Relaxed structures from a DFT study of an ordered monolayer of the phosphonic acid C10H6F17O3P (R-PO(OH)2 → RPO3* + H2, R = 1H,1H,2H,2H-perfluorodecyl) on bare Cu(100)

They can include metastable forms, forms that only their symmetry keeps from distorting, and reference structures, such as a clean host or a free molecule. Many lattices were held, and may come from another functional. Learned potentials proposed many of the starting structures, and made any amorphous part.

A slab (10 C, 20 Cu, 17 F, 4 H, 3 O and 1 P atoms), relaxed in rev-vdW-DF2 with the first 10 atoms held:
55
Lattice="-5.035 2.5175 0 -2.5175 -5.035 0 0 0 42" pbc="T T F"
Cu -3.776 -3.776 1
Cu -6.294 -1.259 1
Cu -3.776 -1.259 1
Cu -1.259 -1.259 1
Cu -3.776 1.259 1
Cu -5.035 -2.518 2.78
Cu -2.518 -2.518 2.78
Cu -5.035 0 2.78
Cu -2.518 0 2.78
Cu 0 0 2.78
Cu -3.79 -3.772 4.628
Cu -6.294 -1.272 4.598
Cu -3.763 -1.272 4.618
Cu -1.275 -1.243 4.622
Cu -3.756 1.271 4.632
Cu -5.037 0.027 6.335
Cu -2.463 -2.517 6.429
Cu -5.033 2.461 6.429
Cu -5.05 -2.434 6.466
Cu -2.594 -0.05 6.471
O -2.585 -3.806 7.948
O -4.708 -2.461 8.393
O -2.26 -0.008 8.39
P -3.972 -3.77 8.735
H -1.578 -2.906 10.101
C -3.516 -3.852 10.474
H -0.682 0.139 10.63
C -2.378 -2.891 10.858
H -2.748 -1.858 10.956
H -4.418 -3.679 11.084
F -4.697 0.165 11.82
F -6.246 -2.083 12.022
C -1.783 -3.344 12.179
C -5.713 0.116 12.747
F -1.225 -1.151 12.855
F -2.772 -3.464 13.127
F -2.993 0.76 13.843
F -4.54 -1.526 14.001
C -5.113 -0.293 14.14
C -4.032 0.684 14.726
F -4.598 1.917 14.864
F -6.136 -0.369 15.037
F -3.848 -3.748 15.881
F -2.887 -0.984 15.994
C -3.463 0.246 16.129
C -4.909 -3.816 16.735
F -5.465 -2.574 16.859
F -4.501 0.163 17.009
F -2.209 -3.193 17.95
F -1.285 -0.44 18.061
C -1.853 0.798 18.146
C -3.289 -3.281 18.752
F -3.798 -2.046 18.953
F -2.888 0.758 19.035
F -2.899 -3.786 19.945

A slab (10 C, 20 Cu, 17 F, 4 H, 3 O and 1 P atoms), relaxed in rev-vdW-DF2 with the first 10 atoms held:
55
Lattice="-5.035 2.5175 0 -2.5175 -5.035 0 0 0 42" pbc="T T F"
Cu -3.776 -3.776 1
Cu -6.294 -1.259 1
Cu -3.776 -1.259 1
Cu -1.259 -1.259 1
Cu -3.776 1.259 1
Cu -5.035 -2.518 2.78
Cu -2.518 -2.518 2.78
Cu -5.035 0 2.78
Cu -2.518 0 2.78
Cu 0 0 2.78
Cu -3.79 -3.762 4.619
Cu -3.763 -1.263 4.63
Cu -1.281 -1.272 4.633
Cu -6.294 -1.243 4.601
Cu -3.762 1.242 4.622
Cu -5.038 2.489 6.333
Cu -5.095 -2.517 6.43
Cu -5.039 0.057 6.431
Cu -2.508 -2.605 6.473
Cu -2.443 0.051 6.472
O -4.978 -1.227 7.951
O -2.864 -2.583 8.4
O -2.776 -0.002 8.388
P -3.591 -1.267 8.738
H -6.017 -2.045 10.117
C -4.045 -1.166 10.478
H -4.329 -0.112 10.63
C -5.212 -2.088 10.868
H -4.876 -3.132 10.962
H -3.15 -1.363 11.089
F -0.384 -0.036 11.857
F -6.33 -0.351 12.043
C -5.785 -1.619 12.194
C -6.905 -2.54 12.769
F -3.869 1.23 12.854
F -4.786 -1.521 13.134
F -2.071 -0.615 13.908
F -2.99 -3.403 14.053
C -2.44 -4.648 14.175
C -1.014 -0.574 14.771
F -5.507 0.697 14.878
F -6.437 -2.081 15.057
F -3.7 -1.136 15.964
F -4.61 -3.932 16.088
C -1.543 -0.143 16.192
C -2.627 -1.101 16.804
F -2.096 -2.354 16.908
F -0.487 -0.098 17.053
F -5.317 -1.694 18.043
C -3.138 -0.683 18.226
F -3.685 0.565 18.158
C -4.229 -1.623 18.838
F -3.739 -2.867 19.034
F -2.089 -0.67 19.099
F -4.602 -1.113 20.035

A slab (10 C, 20 Cu, 17 F, 4 H, 3 O and 1 P atoms), relaxed in rev-vdW-DF2 with the first 10 atoms held:
55
Lattice="-5.035 2.5175 0 -2.5175 -5.035 0 0 0 42" pbc="T T F"
Cu -3.776 -3.776 1
Cu -6.294 -1.259 1
Cu -3.776 -1.259 1
Cu -1.259 -1.259 1
Cu -3.776 1.259 1
Cu -5.035 -2.518 2.78
Cu -2.518 -2.518 2.78
Cu -5.035 0 2.78
Cu -2.518 0 2.78
Cu 0 0 2.78
Cu -3.764 -3.777 4.598
Cu -1.262 -1.272 4.627
Cu -6.306 -1.241 4.632
Cu -3.764 -1.245 4.618
Cu -3.79 1.243 4.624
Cu -5.062 -2.519 6.339
Cu -7.496 -2.518 6.431
Cu -2.515 0.056 6.433
Cu -2.601 -2.535 6.455
Cu -4.984 -0.075 6.467
O -1.223 -0.071 7.957
O -2.604 -2.18 8.378
O -5.06 0.231 8.388
P -1.288 -1.463 8.732
H -6.856 -2.538 10.188
C -1.237 -1.021 10.48
H -1.895 -0.145 10.607
H -4.243 0.878 10.921
C -4.828 1.81 10.898
H -1.654 -1.849 11.073
F -5.035 -1.928 12.004
F -2.67 -3.765 12.171
C -7.295 -2.569 12.267
C -5.862 -2.59 12.883
F -2.954 1.133 12.944
F -0.599 -0.676 13.142
F -3.383 -1.447 14.064
F -6.038 -0.636 14.216
C -5.701 -1.956 14.307
C -4.256 -2.059 14.917
F -3.931 -3.38 15.024
F -6.566 -2.584 15.153
F -1.786 -0.895 16.134
F -4.417 -0.075 16.237
C -4.108 -1.401 16.34
C -2.672 -1.515 16.965
F -2.342 -2.837 17.068
F -4.99 -2.003 17.188
F -2.833 0.451 18.32
F -5.214 2.143 18.252
C -2.53 -0.877 18.389
C -1.103 -0.985 19.021
F -5.785 0.241 19.203
F -3.392 -1.492 19.251
F -1.13 -0.373 20.229

A slab (10 C, 24 Cu, 17 F, 4 H, 3 O and 1 P atoms), relaxed in rev-vdW-DF2 with the first 12 atoms held:
59
Lattice="5.035 0 0 0 7.5525 0 0 0 42" pbc="T T F"
Cu 1.259 1.259 1
Cu 3.776 1.259 1
Cu 1.259 3.776 1
Cu 3.776 3.776 1
Cu 1.259 6.294 1
Cu 3.776 6.294 1
Cu 0 0 2.78
Cu 2.518 0 2.78
Cu 0 2.518 2.78
Cu 2.518 2.518 2.78
Cu 0 5.035 2.78
Cu 2.518 5.035 2.78
Cu 1.256 1.274 4.61
Cu 3.777 1.28 4.61
Cu 1.24 3.781 4.637
Cu 3.785 3.782 4.639
Cu 1.258 6.272 4.624
Cu 3.786 6.264 4.628
Cu 0.017 0.014 6.382
Cu 2.505 2.447 6.43
Cu 4.983 2.46 6.45
Cu 2.542 7.543 6.355
Cu 2.519 5.082 6.451
Cu 5 5.131 6.527
O 2.452 3.747 7.931
O 0.264 2.501 8.363
O 0.354 5.084 8.467
P 1.083 3.758 8.748
H 3.071 2.039 9.941
H 1.457 1.396 10.347
C 1.585 3.56 10.469
C 2.205 2.158 10.614
H 2.305 4.359 10.714
H 0.703 3.677 11.117
F 4.088 0.091 11.387
F 1.974 7.173 11.88
C 2.673 1.884 12.027
C 3.056 0.382 12.246
F 3.785 2.656 12.33
F 1.695 2.219 12.933
F 4.725 5.604 13.05
F 2.602 5.306 13.634
C 3.473 7.531 13.703
C 3.746 5.995 13.92
F 4.607 0.67 14.022
F 2.473 0.346 14.551
F 0.34 3.653 14.759
F 3.253 3.421 15.379
C 4.189 5.624 15.387
C 4.419 4.088 15.628
F 0.321 6.276 15.662
F 3.227 6.053 16.253
F 1.019 1.695 16.51
C 4.881 3.72 17.081
F 3.963 1.493 17.161
C 0.072 2.191 17.332
F 1.025 4.348 17.353
F 3.939 4.137 17.975
F 0.486 2.031 18.611

A slab (10 C, 24 Cu, 17 F, 4 H, 3 O and 1 P atoms), relaxed in rev-vdW-DF2 with the first 12 atoms held:
59
Lattice="2.5175 7.5525 0 -5.035 0 0 0 0 42" pbc="T T F"
Cu -3.776 1.259 1
Cu -1.259 1.259 1
Cu -1.259 3.776 1
Cu 1.259 3.776 1
Cu -1.259 6.294 1
Cu 1.259 6.294 1
Cu -2.518 0 2.78
Cu 0 0 2.78
Cu -2.518 2.518 2.78
Cu 0 2.518 2.78
Cu -2.517 5.035 2.78
Cu 0 5.035 2.78
Cu -1.259 3.749 4.624
Cu -3.774 3.753 4.618
Cu -1.255 6.319 4.628
Cu 1.263 6.327 4.638
Cu -3.802 1.254 4.652
Cu -1.247 1.255 4.656
Cu -2.497 4.999 6.371
Cu 0.02 5.064 6.374
Cu -2.53 2.562 6.451
Cu -0.049 2.607 6.482
Cu 2.476 7.44 6.538
Cu -0.004 7.514 6.466
O -2.596 1.274 7.968
O 0.254 2.522 8.397
O -2.184 7.489 8.475
P -3.971 1.259 8.772
H -1.968 2.93 10.068
H -3.59 3.589 10.407
C -3.497 1.422 10.504
C -2.866 2.813 10.698
H -2.794 0.609 10.752
H -4.397 1.303 11.128
F -0.939 4.806 11.644
F -3.073 5.343 11.939
C -2.464 3.056 12.137
C -2.057 4.545 12.4
F -1.395 2.246 12.483
F -3.501 2.737 12.986
F -0.182 6.657 13.464
F -2.317 7.246 13.618
C -1.771 4.928 13.894
C -1.351 6.428 14.133
F -0.77 4.123 14.355
F -2.907 4.688 14.612
F -2.201 1.085 15.17
F -4.358 1.532 15.494
C -1.145 6.804 15.651
C -3.307 0.763 15.904
F -0.14 6.027 16.151
F -2.297 6.529 16.329
F -1.657 3.065 16.965
C -3.011 1.121 17.402
F -3.792 3.406 17.363
C -2.726 2.639 17.672
F -1.915 0.428 17.824
F -4.082 0.772 18.172
F -2.456 2.786 18.99

A slab (10 C, 24 Cu, 17 F, 4 H, 3 O and 1 P atoms), relaxed in rev-vdW-DF2 with the first 12 atoms held:
59
Lattice="-5.035 5.035 0 -2.5175 -5.035 0 0 0 42" pbc="T T F"
Cu -3.776 -1.259 1
Cu -1.259 -1.259 1
Cu -6.294 1.259 1
Cu -3.776 1.259 1
Cu -1.259 1.259 1
Cu -3.776 3.776 1
Cu -2.518 -2.517 2.78
Cu -5.035 0 2.78
Cu -2.518 0 2.78
Cu 0 0 2.78
Cu -5.035 2.518 2.78
Cu -2.518 2.518 2.78
Cu -3.787 -3.764 4.615
Cu -6.258 -1.262 4.621
Cu -1.291 -1.261 4.608
Cu -6.293 1.251 4.621
Cu -3.782 -1.242 4.651
Cu -3.762 1.242 4.653
Cu -5.034 2.55 6.348
Cu -2.463 0.028 6.44
Cu -5.035 4.989 6.355
Cu -2.464 -2.594 6.459
Cu -5.118 0.106 6.54
Cu -2.568 2.538 6.47
O -3.764 -2.443 7.981
O -2.428 -0.302 8.352
O -5.01 -0.266 8.469
P -3.716 -1.053 8.757
H -1.444 -1.88 10.215
H -2.457 -3.34 10.371
C -3.57 -1.46 10.505
C -2.311 -2.312 10.741
H -4.484 -1.981 10.834
H -3.51 -0.503 11.05
F -4.713 2.259 11.783
F -6.04 0.511 12.144
C -1.974 -2.362 12.217
C -5.761 1.794 12.544
F -1.719 -1.083 12.68
F -3.041 -2.852 12.937
F -3.047 1.244 13.605
F -4.439 -0.435 14.052
C -5.323 1.778 14.052
C -4.101 0.848 14.377
F -4.993 3.055 14.409
F -6.384 1.362 14.799
F -1.355 0.391 15.504
F -2.727 -1.321 15.875
C -3.655 0.882 15.887
C -2.429 -0.035 16.228
F -3.322 2.166 16.211
F -4.71 0.483 16.654
F -4.712 4.574 17.451
C -2.028 -0.034 17.744
F -6.02 2.833 17.767
C -0.777 -0.907 18.092
F -1.749 1.243 18.141
F -3.067 -0.513 18.488
F -0.561 -0.827 19.425

A slab (10 C, 28 Cu, 17 F, 4 H, 3 O and 1 P atoms), relaxed in rev-vdW-DF2 with the first 14 atoms held:
63
Lattice="-7.5525 2.5175 0 -2.5175 -5.035 0 0 0 42" pbc="T T F"
Cu -3.776 -3.776 1
Cu -8.811 -1.259 1
Cu -6.294 -1.259 1
Cu -3.776 -1.259 1
Cu -1.259 -1.259 1
Cu -6.294 1.259 1
Cu -3.776 1.259 1
Cu -7.553 -2.517 2.78
Cu -5.035 -2.518 2.78
Cu -2.518 -2.518 2.78
Cu -7.553 0 2.78
Cu -5.035 0 2.78
Cu -2.518 0 2.78
Cu 0 0 2.78
Cu -6.263 -1.271 4.644
Cu -1.276 -1.252 4.612
Cu -8.831 -1.237 4.614
Cu -6.276 1.238 4.604
Cu -3.799 -3.758 4.669
Cu -3.788 -1.259 4.676
Cu -3.761 1.248 4.66
Cu -7.598 -2.443 6.401
Cu -7.559 0.01 6.381
Cu -7.51 2.483 6.373
Cu -5.124 -2.568 6.528
Cu -2.479 -2.605 6.506
Cu -2.451 -0.011 6.478
Cu -5.105 0.117 6.494
O -2.56 -1.269 8.038
O -4.712 -2.577 8.447
O -4.761 0.002 8.39
P -3.969 -1.265 8.775
F -2.179 -3.891 10.004
H -1.467 -1.472 10.368
C -3.616 -1.12 10.542
H -3.572 -0.033 10.721
C -2.3 -1.727 11.042
H -4.483 -1.509 11.097
C -2.311 -3.236 11.212
F -5.988 1.624 11.352
F -7.522 -0.786 11.592
F -3.499 -3.675 11.773
H -2.073 -1.287 12.024
C -8.709 -1.176 12.16
C -8.595 -2.692 12.507
F -6.242 -3.048 12.569
F -5.239 -0.334 13.205
F -7.21 1.964 13.175
F -8.873 -0.499 13.343
C -7.331 -3.039 13.395
F -2.571 0.135 13.981
C -4.916 0.617 14.133
F -7.146 -2.084 14.352
F -3.803 -2.19 14.524
C -3.607 0.158 14.872
F -5.91 0.7 15.061
C -3.699 -1.264 15.521
F -1.305 -1.474 15.751
F -3.325 1.062 15.856
F -4.804 -1.34 16.318
C -2.469 -1.656 16.409
F -2.583 -2.964 16.737
F -2.449 -0.927 17.546

A slab (10 C, 28 Cu, 17 F, 4 H, 3 O and 1 P atoms), relaxed in rev-vdW-DF2 with the first 14 atoms held:
63
Lattice="-7.5525 2.5175 0 -2.5175 -5.035 0 0 0 42" pbc="T T F"
Cu -3.776 -3.776 1
Cu -8.811 -1.259 1
Cu -6.294 -1.259 1
Cu -3.776 -1.259 1
Cu -1.259 -1.259 1
Cu -6.294 1.259 1
Cu -3.776 1.259 1
Cu -7.553 -2.517 2.78
Cu -5.035 -2.518 2.78
Cu -2.518 -2.518 2.78
Cu -7.553 0 2.78
Cu -5.035 0 2.78
Cu -2.518 0 2.78
Cu 0 0 2.78
Cu -3.805 -3.777 4.635
Cu -8.793 -1.272 4.608
Cu -6.271 -1.258 4.628
Cu -1.283 -1.231 4.617
Cu -6.273 1.255 4.631
Cu -3.784 -1.245 4.684
Cu -3.776 1.232 4.673
Cu -2.495 -2.586 6.396
Cu -10.037 -2.512 6.391
Cu -7.621 0.066 6.386
Cu -4.952 -2.543 6.462
Cu -7.589 -2.421 6.458
Cu -5.134 -0.018 6.501
Cu -2.419 -0.135 6.589
O -6.258 -2.591 7.938
O -5.161 0.383 8.415
O -2.584 0.241 8.516
P -3.839 1.092 8.781
H -7.124 -1.388 9.847
H -8.45 -2.509 10.268
C -6.448 -3.357 10.489
C -7.437 -2.179 10.548
H -5.435 -3.044 10.792
H -4.247 0.845 11.138
F -7.968 0.643 11.188
F -2.134 -3.257 11.459
C -7.506 -1.565 11.928
C -8.484 -0.344 11.991
F -6.256 -1.121 12.32
F -1.499 0.002 12.784
F -7.915 -2.502 12.854
F -3.301 -1.293 12.866
C -1.191 -2.277 13.423
C -2.111 -1.003 13.477
F -7.538 0.569 13.972
F -1.777 -3.256 14.173
F -5.341 -3.279 14.269
F -4.571 0.395 14.503
C -2.41 -0.501 14.942
C -3.359 0.747 15.021
F -1.222 -0.182 15.534
F -3 -1.514 15.639
F -6.673 -1.49 15.826
F -8.34 -2.891 16.155
C -6.108 -3.739 16.472
C -7.105 -2.535 16.566
F -4.92 -3.316 16.99
F -4.09 0.298 17.259
F -7.176 -2.146 17.86

A slab (10 C, 28 Cu, 17 F, 4 H, 3 O and 1 P atoms), relaxed in rev-vdW-DF2 with the first 14 atoms held:
63
Lattice="-7.5525 2.5175 0 -2.5175 -5.035 0 0 0 42" pbc="T T F"
Cu -3.776 -3.776 1
Cu -8.811 -1.259 1
Cu -6.294 -1.259 1
Cu -3.776 -1.259 1
Cu -1.259 -1.259 1
Cu -6.294 1.259 1
Cu -3.776 1.259 1
Cu -7.553 -2.517 2.78
Cu -5.035 -2.518 2.78
Cu -2.518 -2.518 2.78
Cu -7.553 0 2.78
Cu -5.035 0 2.78
Cu -2.518 0 2.78
Cu 0 0 2.78
Cu -6.274 -3.777 4.626
Cu -6.274 -1.263 4.629
Cu -1.291 -1.257 4.636
Cu -8.836 -1.232 4.615
Cu -6.277 1.243 4.608
Cu -3.788 -3.762 4.684
Cu -3.775 -1.282 4.671
Cu -7.624 -2.452 6.386
Cu -7.52 0.005 6.388
Cu -7.536 2.451 6.393
Cu -5.134 -2.541 6.488
Cu -2.447 -0.027 6.474
Cu -5.073 0.095 6.458
Cu -2.417 -2.648 6.579
O -3.767 -0.071 7.959
O -5.148 -2.169 8.398
O -2.568 -2.258 8.503
P -3.842 -1.439 8.775
H -5.367 0.621 9.794
C -3.95 -0.895 10.491
H -3.038 -0.312 10.699
C -5.219 -0.041 10.663
H -6.106 -0.685 10.755
F -9.096 -2.457 11.099
H -3.96 -1.77 11.159
F -6.603 -3.277 11.725
C -5.129 0.858 11.876
F -7.492 0.801 12.077
C -6.436 1.675 12.125
F -2.381 -3.003 12.829
F -4.864 0.126 13.015
F -1.279 0.353 13.129
C -9.019 -2.592 13.486
C -2.659 -4.094 13.605
F -7.853 -1.904 13.658
F -4.949 -2.566 14.438
F -6.63 1.525 14.489
F -3.138 -1.294 14.692
C -2.919 -3.628 15.087
C -3.83 -2.357 15.196
F -1.719 -3.348 15.675
F -3.511 -4.657 15.758
F -6.353 -0.917 16.107
F -4.577 0.374 16.252
C -4.271 -1.985 16.652
C -5.186 -0.719 16.757
F -4.965 -3.019 17.207
F -3.151 -1.75 17.397
F -5.452 -0.498 18.065
